Relaxed structures from a DFT study of Sc at the coincidence interface of Al(111) with Ti-terminated TiN(111)

They can include metastable forms and reference structures, such as a clean host or a free molecule. Learned potentials proposed many of the starting structures, and made any amorphous part.

A periodic cell (Al76N36ScTi48), relaxed in r2SCAN with the first 37 atoms held:
161
Lattice="9.8873 2.4465 0 -7.0623 7.3394 0 0 0 23.5013" pbc="T T T"
N 0.51 1.651 18.989
N 8.289 2.084 19.009
N -2.309 2.472 18.959
N 5.453 2.889 18.996
N 2.589 3.69 18.996
N -0.232 4.516 18.959
N -3.041 5.292 18.959
N 4.726 5.708 18.989
N -5.85 6.094 19.009
N 1.867 6.548 19.009
N -0.931 7.368 18.989
N -3.736 8.148 18.996
Ti -0.648 2.906 20.138
Ti -3.495 3.637 20.138
Ti -1.439 5.737 20.138
Ti 3.514 6.868 20.136
Ti -6.95 7.361 20.136
Ti 0.68 7.838 20.136
Ti 4.964 1.277 20.159
Ti 2.175 2.038 20.159
Ti 7.121 3.331 20.173
Ti 4.229 4.073 20.159
Ti 1.371 4.913 20.173
Ti -4.187 6.482 20.173
Al 6.525 2.104 22.445
Al 3.789 2.462 22.415
Al 0.879 2.618 22.442
Al 5.379 4.905 22.442
Al 2.732 5.011 22.445
Al -1.953 7.204 22.442
Al -4.951 7.612 22.445
Al -1.913 2.465 22.463
Al -0.424 4.862 22.463
Al -3.245 4.953 22.463
Al 9.144 2.446 22.593
Al 1.126 7.108 22.593
Al 3.923 7.619 22.593
Al -0.474 1.648 1.289
Al 5.18 1.63 1.282
Al 2.365 1.673 1.28
Al -1.863 4.095 1.289
Al 0.996 4.097 1.264
Al 3.815 4.087 1.284
Al 6.6 4.061 1.27
Al -0.441 6.522 1.286
Al 2.433 6.526 1.343
Al -6.122 6.594 1.342
Al -3.299 6.568 1.267
Al 5.211 6.562 1.292
Al 0.923 8.941 1.344
Al 0.969 0.844 3.598
Al -0.442 3.271 3.574
Al 2.378 3.269 3.587
Al 5.18 3.279 3.585
Al 7.999 3.286 3.575
Al -4.679 5.745 3.574
Al -1.862 5.744 3.574
Al 0.963 5.708 3.577
Al 3.786 5.711 3.599
Al 6.594 5.723 3.574
Al -3.274 8.19 3.587
Al -0.469 8.177 3.599
Al 2.369 8.174 3.599
Al -1.875 2.456 5.861
Al 0.957 2.482 5.924
Al 3.776 2.47 5.937
Al 6.579 2.478 5.894
Al 9.431 2.479 5.855
Al -3.295 4.924 5.864
Al -0.448 4.923 5.861
Al 2.369 4.893 5.897
Al 5.196 4.904 5.917
Al -4.681 7.379 5.897
Al -1.886 7.365 5.916
Al 0.942 7.366 5.856
Al 3.778 7.353 5.857
Al -6.153 6.586 8.112
Al 2.42 6.56 8.111
Al 0.938 8.94 8.11
Al -0.483 1.606 8.177
Al 6.591 4.045 8.236
Sc -1.873 4.1 8.233
Al 1.006 4.12 8.239
Al -3.333 6.582 8.237
Al -0.412 6.554 8.171
Al 5.16 6.591 8.166
Al 5.17 1.615 8.271
Al 2.339 1.686 8.273
Al 3.818 4.106 8.268
Al 0.545 1.599 10.648
Al 5.453 2.947 10.635
Al 2.541 3.673 10.636
Al 4.66 5.715 10.646
Al -0.894 7.44 10.647
Al -3.69 8.134 10.637
Al 8.314 2.114 10.67
Al -2.296 2.496 10.656
Al -0.256 4.523 10.655
Al -3.027 5.286 10.658
Al -5.837 6.074 10.672
Al 1.837 6.562 10.672
Ti 0.032 0.019 12.871
Ti 4.97 1.26 12.854
Ti 2.15 2.055 12.855
Ti -0.677 2.872 12.89
Ti 7.084 3.295 12.859
Ti -3.519 3.692 12.889
Ti 4.247 4.099 12.853
Ti 1.427 4.914 12.859
Ti -1.388 5.744 12.889
Ti -4.208 6.546 12.86
Ti 3.544 6.951 12.87
Ti 0.729 7.783 12.869
N 1.678 0.425 14.033
N -1.152 1.241 14.029
N 6.616 1.662 14.033
N 3.789 2.469 14.031
N 0.97 3.281 14.031
N -1.861 4.1 14.031
N 5.901 4.505 14.03
N -4.691 4.916 14.029
N 3.075 5.32 14.033
N 0.261 6.144 14.03
N -2.566 6.962 14.031
N 2.377 8.177 14.033
Ti 3.321 0.836 15.243
Ti 0.498 1.65 15.245
Ti 8.268 2.064 15.245
Ti -2.328 2.466 15.247
Ti 5.437 2.879 15.242
Ti 2.609 3.69 15.243
Ti -0.213 4.51 15.248
Ti -3.041 5.32 15.247
Ti 4.726 5.727 15.245
Ti -5.862 6.131 15.245
Ti 1.9 6.549 15.245
Ti -0.919 7.366 15.246
N 0.029 0.017 16.513
N 4.968 1.248 16.513
N 2.146 2.055 16.513
N -0.679 2.872 16.503
N 7.088 3.285 16.509
N -3.512 3.685 16.503
N 4.255 4.095 16.513
N 1.431 4.914 16.509
N -1.392 5.733 16.503
N -4.213 6.539 16.509
N 3.549 6.947 16.513
N 0.728 7.773 16.512
Ti -1.146 1.236 17.782
Ti 6.62 1.662 17.777
Ti 3.789 2.464 17.779
Ti 0.968 3.275 17.777
Ti -1.861 4.094 17.767
Ti 5.903 4.501 17.777
Ti -4.694 4.904 17.782
Ti 3.068 5.316 17.777
Ti 0.257 6.143 17.782
Ti -2.566 6.953 17.777
Ti -5.384 7.753 17.778
Ti 2.377 8.172 17.784

A periodic cell (Al76N36ScTi48), relaxed in r2SCAN with the first 37 atoms held:
161
Lattice="9.8873 2.4465 0 -7.0623 7.3394 0 0 0 23.5013" pbc="T T T"
N 0.51 1.651 18.989
N 8.289 2.084 19.009
N -2.309 2.472 18.959
N 5.453 2.889 18.996
N 2.589 3.69 18.996
N -0.232 4.516 18.959
N -3.041 5.292 18.959
N 4.726 5.708 18.989
N -5.85 6.094 19.009
N 1.867 6.548 19.009
N -0.931 7.368 18.989
N -3.736 8.148 18.996
Ti -0.648 2.906 20.138
Ti -3.495 3.637 20.138
Ti -1.439 5.737 20.138
Ti 3.514 6.868 20.136
Ti -6.95 7.361 20.136
Ti 0.68 7.838 20.136
Ti 4.964 1.277 20.159
Ti 2.175 2.038 20.159
Ti 7.121 3.331 20.173
Ti 4.229 4.073 20.159
Ti 1.371 4.913 20.173
Ti -4.187 6.482 20.173
Al 6.525 2.104 22.445
Al 3.789 2.462 22.415
Al 0.879 2.618 22.442
Al 5.379 4.905 22.442
Al 2.732 5.011 22.445
Al -1.953 7.204 22.442
Al -4.951 7.612 22.445
Al -1.913 2.465 22.463
Al -0.424 4.862 22.463
Al -3.245 4.953 22.463
Al 9.144 2.446 22.593
Al 1.126 7.108 22.593
Al 3.923 7.619 22.593
Al -0.493 1.595 1.298
Al 2.35 1.615 1.289
Al 5.164 1.568 1.279
Al -1.887 4.045 1.289
Al 0.968 4.039 1.278
Al 3.787 4.021 1.28
Al 6.579 4.003 1.266
Al -3.318 6.514 1.276
Al -0.455 6.468 1.301
Al 2.403 6.464 1.343
Al 5.183 6.502 1.289
Al 0.909 8.885 1.338
Al -6.147 6.531 1.352
Al 0.928 0.754 3.606
Al -0.48 3.19 3.573
Al 2.351 3.166 3.592
Al 5.156 3.176 3.581
Al 7.971 3.193 3.576
Al -4.719 5.642 3.582
Al -1.899 5.642 3.595
Al 0.939 5.614 3.601
Al 3.761 5.605 3.592
Al 6.568 5.631 3.558
Al -3.301 8.085 3.599
Al -0.494 8.082 3.613
Al 2.33 8.073 3.603
Al -1.917 2.336 5.869
Al 0.923 2.334 5.908
Al 6.542 2.355 5.904
Al 9.366 2.355 5.862
Al -3.311 4.781 5.881
Al -0.502 4.755 5.891
Al 2.33 4.759 5.904
Al 5.154 4.769 5.891
Al -4.739 7.24 5.885
Al -1.921 7.222 5.937
Al 0.9 7.225 5.89
Al 3.745 7.217 5.852
Al 3.75 2.33 5.955
Al 2.403 6.38 8.114
Al 5.166 6.423 8.141
Al 0.866 8.817 8.141
Al 3.698 8.861 8.087
Al -0.565 1.439 8.205
Al -1.94 3.858 8.22
Al 0.973 3.864 8.241
Al 6.543 3.936 8.225
Al -3.419 6.416 8.186
Al 2.264 1.506 8.253
Al 5.109 1.458 8.328
Al 3.798 3.96 8.267
Sc -0.505 6.276 8.314
Al 3.352 0.831 10.648
Al 0.549 1.666 10.647
Al -2.313 2.487 10.63
Al 5.4 2.989 10.638
Al -2.939 5.309 10.59
Al 4.637 5.74 10.643
Al 8.368 2.171 10.66
Al 2.556 3.699 10.666
Al -0.198 4.483 10.653
Al -5.819 6.107 10.661
Al 1.744 6.563 10.667
Al -0.9 7.585 10.712
Ti -3.506 3.717 12.846
Ti -4.196 6.563 12.849
Ti 0.041 0.048 12.872
Ti 4.963 1.284 12.876
Ti 2.148 2.077 12.872
Ti -0.681 2.896 12.864
Ti 7.083 3.306 12.855
Ti 4.259 4.121 12.87
Ti 1.44 4.931 12.889
Ti -1.375 5.766 12.865
Ti 3.544 6.972 12.854
Ti 0.737 7.811 12.896
N 1.685 0.439 14.032
N -1.149 1.261 14.027
N 6.616 1.68 14.041
N 3.788 2.491 14.044
N 0.968 3.295 14.033
N -1.857 4.121 14.018
N 5.911 4.528 14.024
N -4.687 4.929 14.016
N 3.085 5.34 14.035
N 0.264 6.162 14.036
N -2.559 6.974 14.031
N 2.387 8.198 14.034
Ti 3.32 0.847 15.248
Ti 0.5 1.667 15.246
Ti 8.27 2.078 15.248
Ti -2.328 2.481 15.236
Ti 5.443 2.892 15.249
Ti -0.212 4.522 15.244
Ti -3.037 5.332 15.235
Ti 4.731 5.743 15.238
Ti -5.859 6.146 15.239
Ti 1.91 6.563 15.25
Ti -0.916 7.376 15.249
Ti 2.614 3.705 15.252
N 0.033 0.025 16.512
N 4.97 1.258 16.515
N 2.147 2.062 16.515
N -0.678 2.882 16.501
N 7.091 3.295 16.509
N -3.508 3.695 16.498
N 4.257 4.107 16.514
N 1.431 4.924 16.51
N -1.392 5.741 16.502
N -4.21 6.546 16.507
N 3.553 6.956 16.512
N 0.731 7.783 16.514
Ti 1.679 0.417 17.778
Ti -1.145 1.241 17.78
Ti 6.621 1.666 17.78
Ti 3.79 2.468 17.78
Ti 0.969 3.279 17.778
Ti -1.86 4.097 17.764
Ti 5.904 4.506 17.775
Ti -4.692 4.908 17.778
Ti 3.07 5.32 17.78
Ti 0.258 6.146 17.783
Ti -2.565 6.956 17.776
Ti 2.379 8.176 17.785

A periodic cell (Al76N36ScTi48), relaxed in r2SCAN with the first 37 atoms held:
161
Lattice="9.8873 2.4465 0 -7.0623 7.3394 0 0 0 23.5013" pbc="T T T"
N 0.51 1.651 18.989
N 8.289 2.084 19.009
N -2.309 2.472 18.959
N 5.453 2.889 18.996
N 2.589 3.69 18.996
N -0.232 4.516 18.959
N -3.041 5.292 18.959
N 4.726 5.708 18.989
N -5.85 6.094 19.009
N 1.867 6.548 19.009
N -0.931 7.368 18.989
N -3.736 8.148 18.996
Ti -0.648 2.906 20.138
Ti -3.495 3.637 20.138
Ti -1.439 5.737 20.138
Ti 3.514 6.868 20.136
Ti -6.95 7.361 20.136
Ti 0.68 7.838 20.136
Ti 4.964 1.277 20.159
Ti 2.175 2.038 20.159
Ti 7.121 3.331 20.173
Ti 4.229 4.073 20.159
Ti 1.371 4.913 20.173
Ti -4.187 6.482 20.173
Al 6.525 2.104 22.445
Al 3.789 2.462 22.415
Al 0.879 2.618 22.442
Al 5.379 4.905 22.442
Al 2.732 5.011 22.445
Al -1.953 7.204 22.442
Al -4.951 7.612 22.445
Al -1.913 2.465 22.463
Al -0.424 4.862 22.463
Al -3.245 4.953 22.463
Al 9.144 2.446 22.593
Al 1.126 7.108 22.593
Al 3.923 7.619 22.593
Al -0.371 1.664 1.283
Al 2.465 1.702 1.28
Al 5.28 1.662 1.295
Al -1.772 4.109 1.284
Al 1.092 4.125 1.253
Al 3.909 4.116 1.283
Al 6.694 4.086 1.27
Al -0.349 6.548 1.3
Al -6.02 6.617 1.348
Al -3.2 6.59 1.283
Al 2.519 6.559 1.343
Al 5.297 6.581 1.3
Al 1.03 8.968 1.358
Al 1.137 0.908 3.591
Al -3.133 3.312 3.567
Al -0.291 3.323 3.554
Al 2.547 3.336 3.587
Al 5.354 3.32 3.592
Al 8.171 3.329 3.581
Al 1.121 5.749 3.597
Al -4.524 5.785 3.584
Al -1.713 5.767 3.57
Al 3.958 5.755 3.61
Al -3.107 8.232 3.594
Al -0.303 8.202 3.614
Al 2.536 8.218 3.619
Al -1.659 2.541 5.859
Al 4.013 2.526 5.937
Al 6.807 2.522 5.883
Al 1.177 2.554 5.886
Al 9.653 2.55 5.853
Al -3.037 4.978 5.875
Al -0.249 4.969 5.888
Al 2.606 4.956 5.927
Al 5.406 4.98 5.946
Al -1.64 7.41 5.91
Al 1.19 7.39 5.901
Al 4.049 7.441 5.876
Al -4.448 7.459 5.875
Al -0.262 1.743 8.136
Al -5.802 6.731 8.096
Al 1.204 9.055 8.082
Al 2.584 1.758 8.246
Al 6.877 4.118 8.187
Al -1.599 4.17 8.241
Al 1.216 4.158 8.236
Al -2.964 6.67 8.233
Al 5.611 6.669 8.225
Al 5.466 1.662 8.253
Al 4.11 4.093 8.303
Al -0.109 6.567 8.261
Sc 2.823 6.651 8.273
Al -2.327 2.503 10.638
Al 5.435 2.938 10.646
Al 2.557 3.692 10.624
Al -0.267 4.455 10.639
Al -3.056 5.3 10.63
Al 4.612 5.727 10.618
Al -3.758 8.094 10.641
Al 3.909 8.491 10.649
Al 0.513 1.573 10.657
Al 8.229 2.065 10.69
Al 1.643 6.531 10.736
Al -1.01 7.427 10.652
Ti 6.331 6.133 12.849
Ti 4.926 1.248 12.867
Ti 2.114 2.046 12.856
Ti 9.877 2.454 12.873
Ti -0.718 2.858 12.868
Ti 7.049 3.287 12.87
Ti 4.22 4.093 12.857
Ti 1.395 4.893 12.884
Ti -1.42 5.727 12.858
Ti -4.257 6.529 12.856
Ti 3.501 6.936 12.881
Ti 0.681 7.775 12.901
N 1.645 0.417 14.028
N -1.181 1.235 14.032
N 6.577 1.659 14.04
N 3.759 2.463 14.034
N 0.935 3.263 14.031
N -1.893 4.091 14.018
N 5.875 4.503 14.027
N 3.047 5.309 14.041
N 0.226 6.13 14.035
N -2.599 6.946 14.023
N 5.163 7.349 14.025
N 2.344 8.168 14.043
Ti 3.294 0.827 15.242
Ti 0.474 1.643 15.242
Ti -2.353 2.461 15.239
Ti 5.414 2.871 15.245
Ti 2.586 3.68 15.246
Ti -0.239 4.502 15.243
Ti -3.065 5.313 15.236
Ti 4.706 5.72 15.243
Ti -5.886 6.127 15.246
Ti -0.947 7.356 15.248
Ti 8.24 2.058 15.252
Ti 1.879 6.54 15.254
N 0.013 0.011 16.514
N 4.951 1.244 16.513
N 2.13 2.049 16.514
N -0.695 2.867 16.501
N 7.072 3.283 16.51
N -3.527 3.682 16.5
N 4.239 4.092 16.514
N 1.413 4.908 16.51
N -1.409 5.726 16.501
N -4.228 6.532 16.507
N 3.533 6.942 16.514
N 0.711 7.768 16.515
Ti -1.152 1.235 17.782
Ti 6.613 1.66 17.779
Ti 3.783 2.461 17.78
Ti 0.961 3.273 17.776
Ti -1.868 4.093 17.763
Ti 5.897 4.499 17.775
Ti -4.699 4.902 17.78
Ti 3.061 5.314 17.78
Ti 0.249 6.141 17.783
Ti -2.573 6.95 17.775
Ti -5.39 7.751 17.778
Ti 2.37 8.17 17.787

A periodic cell (Al76N36ScTi48), relaxed in r2SCAN with the first 37 atoms held:
161
Lattice="9.8873 2.4465 0 -7.0623 7.3394 0 0 0 23.5013" pbc="T T T"
N 0.51 1.651 18.989
N 8.289 2.084 19.009
N -2.309 2.472 18.959
N 5.453 2.889 18.996
N 2.589 3.69 18.996
N -0.232 4.516 18.959
N -3.041 5.292 18.959
N 4.726 5.708 18.989
N -5.85 6.094 19.009
N 1.867 6.548 19.009
N -0.931 7.368 18.989
N -3.736 8.148 18.996
Ti -0.648 2.906 20.138
Ti -3.495 3.637 20.138
Ti -1.439 5.737 20.138
Ti 3.514 6.868 20.136
Ti -6.95 7.361 20.136
Ti 0.68 7.838 20.136
Ti 4.964 1.277 20.159
Ti 2.175 2.038 20.159
Ti 7.121 3.331 20.173
Ti 4.229 4.073 20.159
Ti 1.371 4.913 20.173
Ti -4.187 6.482 20.173
Al 6.525 2.104 22.445
Al 3.789 2.462 22.415
Al 0.879 2.618 22.442
Al 5.379 4.905 22.442
Al 2.732 5.011 22.445
Al -1.953 7.204 22.442
Al -4.951 7.612 22.445
Al -1.913 2.465 22.463
Al -0.424 4.862 22.463
Al -3.245 4.953 22.463
Al 9.144 2.446 22.593
Al 1.126 7.108 22.593
Al 3.923 7.619 22.593
Al 5.178 1.641 1.284
Al -0.468 1.659 1.282
Al 2.367 1.688 1.278
Al -1.861 4.104 1.285
Al 1 4.11 1.268
Al 3.817 4.096 1.28
Al 6.604 4.074 1.274
Al -0.442 6.534 1.29
Al 2.432 6.543 1.337
Al -6.125 6.602 1.342
Al -3.301 6.575 1.263
Al 5.215 6.567 1.291
Al 0.923 8.952 1.346
Al 0.97 0.866 3.59
Al -0.443 3.29 3.562
Al 2.385 3.295 3.589
Al 5.193 3.295 3.594
Al 8.008 3.299 3.583
Al 0.976 5.738 3.58
Al 3.811 5.741 3.587
Al 6.618 5.74 3.569
Al -4.677 5.758 3.574
Al -1.873 5.754 3.563
Al -3.271 8.206 3.59
Al -0.466 8.18 3.607
Al 2.372 8.197 3.611
Al -0.465 4.928 5.812
Al -1.861 2.493 5.885
Al 0.971 2.482 5.884
Al 3.797 2.482 5.939
Al 6.593 2.48 5.899
Al 9.431 2.51 5.883
Al -3.285 4.944 5.873
Al 2.412 4.937 5.864
Al 5.212 4.93 5.908
Al -4.684 7.404 5.905
Al -1.874 7.366 5.912
Al 0.951 7.36 5.876
Al 3.803 7.396 5.878
Al 1.076 4.113 8.042
Al 2.429 6.574 8.124
Al -6.163 6.669 8.142
Al 0.939 8.981 8.123
Al -0.521 1.795 8.238
Al -1.952 4.138 8.154
Al 6.587 4.095 8.2
Al -0.425 6.498 8.166
Al -3.327 6.62 8.216
Al 5.203 6.652 8.197
Al 5.204 1.612 8.264
Al 2.348 1.717 8.266
Al 3.867 4.135 8.251
Sc -0.268 4.544 10.404
Al -2.32 2.461 10.614
Al 5.46 2.952 10.629
Al 2.562 3.691 10.612
Al -3.071 5.308 10.62
Al -0.917 7.434 10.642
Al -3.693 8.139 10.637
Al 0.538 1.565 10.661
Al 8.301 2.096 10.691
Al 4.668 5.716 10.651
Al 1.883 6.57 10.697
Al 4.049 8.506 10.674
Ti 2.137 2.069 12.847
Ti -3.499 3.698 12.845
Ti 0.026 0.013 12.883
Ti 4.961 1.265 12.863
Ti -0.686 2.858 12.872
Ti 7.079 3.285 12.873
Ti 4.256 4.102 12.862
Ti 1.447 4.915 12.868
Ti -1.409 5.75 12.868
Ti -4.22 6.555 12.873
Ti 3.554 6.954 12.886
Ti 0.72 7.762 12.868
N 1.673 0.431 14.035
N -1.153 1.241 14.033
N 6.613 1.657 14.033
N 3.785 2.471 14.033
N 0.964 3.28 14.03
N -1.86 4.099 14.024
N 5.904 4.511 14.027
N -4.684 4.912 14.03
N 3.078 5.32 14.038
N 0.254 6.137 14.031
N -2.569 6.962 14.031
N 2.372 8.173 14.038
Ti 3.317 0.837 15.245
Ti 0.495 1.649 15.246
Ti 8.264 2.061 15.248
Ti -2.332 2.464 15.241
Ti 5.437 2.876 15.247
Ti 2.612 3.691 15.246
Ti -0.214 4.509 15.235
Ti -3.042 5.321 15.242
Ti 4.729 5.726 15.244
Ti 1.904 6.548 15.249
Ti -0.924 7.367 15.245
Ti -5.864 6.133 15.252
N 0.028 0.016 16.514
N 4.966 1.249 16.514
N 2.143 2.056 16.514
N -0.681 2.873 16.502
N 7.087 3.285 16.509
N -3.51 3.686 16.501
N 4.255 4.096 16.514
N 1.429 4.913 16.509
N -1.393 5.732 16.502
N -4.214 6.539 16.509
N 3.549 6.946 16.514
N 0.726 7.771 16.513
Ti -1.146 1.236 17.781
Ti 6.619 1.661 17.779
Ti 3.789 2.464 17.779
Ti 0.967 3.276 17.775
Ti -1.86 4.094 17.763
Ti 5.903 4.501 17.776
Ti -4.693 4.903 17.781
Ti 3.068 5.316 17.779
Ti 0.256 6.141 17.78
Ti -2.566 6.953 17.776
Ti -5.384 7.753 17.779
Ti 2.376 8.172 17.786

A periodic cell (Al76N36ScTi48), relaxed in r2SCAN with the first 37 atoms held:
161
Lattice="9.8873 2.4465 0 -7.0623 7.3394 0 0 0 23.5013" pbc="T T T"
N 0.51 1.651 18.989
N 8.289 2.084 19.009
N -2.309 2.472 18.959
N 5.453 2.889 18.996
N 2.589 3.69 18.996
N -0.232 4.516 18.959
N -3.041 5.292 18.959
N 4.726 5.708 18.989
N -5.85 6.094 19.009
N 1.867 6.548 19.009
N -0.931 7.368 18.989
N -3.736 8.148 18.996
Ti -0.648 2.906 20.138
Ti -3.495 3.637 20.138
Ti -1.439 5.737 20.138
Ti 3.514 6.868 20.136
Ti -6.95 7.361 20.136
Ti 0.68 7.838 20.136
Ti 4.964 1.277 20.159
Ti 2.175 2.038 20.159
Ti 7.121 3.331 20.173
Ti 4.229 4.073 20.159
Ti 1.371 4.913 20.173
Ti -4.187 6.482 20.173
Al 6.525 2.104 22.445
Al 3.789 2.462 22.415
Al 0.879 2.618 22.442
Al 5.379 4.905 22.442
Al 2.732 5.011 22.445
Al -1.953 7.204 22.442
Al -4.951 7.612 22.445
Al -1.913 2.465 22.463
Al -0.424 4.862 22.463
Al -3.245 4.953 22.463
Al 9.144 2.446 22.593
Al 1.126 7.108 22.593
Al 3.923 7.619 22.593
Al -0.474 1.645 1.291
Al 5.172 1.636 1.279
Al 2.362 1.671 1.276
Al -1.86 4.096 1.287
Al 0.995 4.099 1.256
Al 3.813 4.085 1.279
Al 6.598 4.063 1.276
Al -0.445 6.53 1.286
Al 2.434 6.53 1.34
Al -6.123 6.592 1.336
Al -3.29 6.567 1.265
Al 5.213 6.557 1.285
Al 0.925 8.946 1.339
Al 0.964 0.847 3.607
Al -0.446 3.272 3.577
Al 2.383 3.252 3.56
Al 5.191 3.285 3.599
Al 8.004 3.281 3.591
Al -1.854 5.732 3.576
Al 0.959 5.705 3.563
Al 3.816 5.71 3.581
Al 6.615 5.723 3.578
Al -4.653 5.76 3.552
Al -3.271 8.185 3.599
Al -0.492 8.179 3.58
Al 2.376 8.187 3.586
Al 2.383 4.832 5.786
Al 0.901 7.373 5.763
Al 3.868 7.398 5.775
Al -1.87 2.468 5.908
Al 0.957 2.463 5.925
Al 6.59 2.48 5.918
Al 9.419 2.462 5.886
Al -3.246 4.912 5.897
Al -0.447 4.906 5.902
Al 5.194 4.919 5.932
Al -4.678 7.39 5.912
Al -1.88 7.365 5.916
Al 3.793 2.468 5.963
Al 2.424 6.527 7.739
Al -6.151 6.543 8.131
Al 0.947 8.878 8.14
Al -0.521 1.638 8.213
Al 6.59 4.076 8.247
Al 1.009 4.161 8.247
Al -0.429 6.496 8.191
Al -3.304 6.579 8.243
Al 5.198 6.62 8.202
Al 5.17 1.622 8.262
Al 2.312 1.71 8.289
Al -1.872 4.097 8.262
Al 3.816 4.169 8.306
Sc 1.805 6.583 10.337
Al -2.292 2.497 10.635
Al 5.446 2.956 10.638
Al 2.535 3.64 10.649
Al -0.286 4.491 10.639
Al -3.028 5.276 10.637
Al -3.693 8.125 10.634
Al 0.526 1.61 10.664
Al 8.28 2.15 10.691
Al 4.723 5.726 10.679
Al -5.796 6.091 10.699
Al -0.94 7.458 10.656
Ti 0.023 0.012 12.873
Ti 4.958 1.266 12.866
Ti 2.143 2.051 12.866
Ti -0.684 2.871 12.877
Ti 7.074 3.301 12.876
Ti -3.509 3.696 12.876
Ti 4.239 4.108 12.857
Ti 1.424 4.902 12.869
Ti -1.376 5.747 12.852
Ti -4.203 6.552 12.875
Ti 3.558 6.956 12.876
Ti 0.715 7.792 12.876
N 1.673 0.425 14.038
N -1.153 1.244 14.033
N 6.612 1.663 14.036
N 3.785 2.473 14.039
N 0.966 3.282 14.032
N -1.859 4.105 14.025
N 5.897 4.511 14.034
N -4.69 4.915 14.032
N 3.073 5.323 14.033
N 0.259 6.145 14.028
N -2.562 6.96 14.032
N 2.375 8.176 14.034
Ti 0.496 1.654 15.246
Ti 8.264 2.064 15.249
Ti -2.33 2.467 15.248
Ti 5.438 2.877 15.248
Ti 2.608 3.692 15.248
Ti -0.216 4.51 15.243
Ti -3.041 5.321 15.243
Ti 4.728 5.729 15.247
Ti -5.863 6.135 15.249
Ti 1.901 6.549 15.239
Ti -0.922 7.367 15.245
Ti 3.317 0.838 15.25
N 0.028 0.016 16.514
N 4.966 1.249 16.515
N 2.144 2.055 16.515
N -0.68 2.874 16.503
N 7.087 3.287 16.511
N -3.512 3.687 16.503
N 4.253 4.097 16.515
N 1.429 4.915 16.51
N -1.391 5.733 16.502
N -4.213 6.539 16.511
N 3.547 6.948 16.514
N 0.727 7.774 16.514
Ti -1.147 1.237 17.782
Ti 6.619 1.662 17.779
Ti 3.788 2.465 17.78
Ti 0.967 3.275 17.776
Ti -1.861 4.095 17.765
Ti 5.902 4.502 17.777
Ti -4.694 4.904 17.781
Ti 3.067 5.317 17.779
Ti 0.257 6.143 17.78
Ti -2.565 6.953 17.776
Ti -5.384 7.753 17.779
Ti 2.376 8.171 17.785
